Relaxed structures from a DFT study of gaseous Sb(OH)2; name: dihydroxoantimony

They can include metastable forms and fragments. An ion may have rearranged or come apart. Learned potentials proposed many of the starting structures.

The neutral form of Sb(OH)2 (2 H, 2 O and 1 Sb atoms, doublet), relaxed in ωB97X-D3(BJ):
5
pbc="F F F"
Sb 0.7 -1.103 0.073
O -0.02 -0.113 -1.457
H 0.213 0.821 -1.454
O 0.019 0.088 1.473
H -0.912 0.307 1.364

The cation of Sb(OH)2 (2 H, 2 O and 1 Sb atoms, charge +1, singlet), relaxed in ωB97X-D3(BJ):
5
pbc="F F F"
Sb 0.716 0.924 -0.153
O 0.572 -0.941 -0.365
H 1.283 -1.487 -0.73
O -0.995 1.135 0.562
H -1.576 0.368 0.686

The anion of Sb(OH)2 (2 H, 2 O and 1 Sb atoms, charge -1, singlet), relaxed in ωB97X-D3(BJ):
5
pbc="F F F"
Sb 0.959 0.501 0.535
O -0.821 1.283 -0.095
H -1.459 1.089 0.594
O 0.57 -1.419 -0.046
H 0.752 -1.453 -0.987
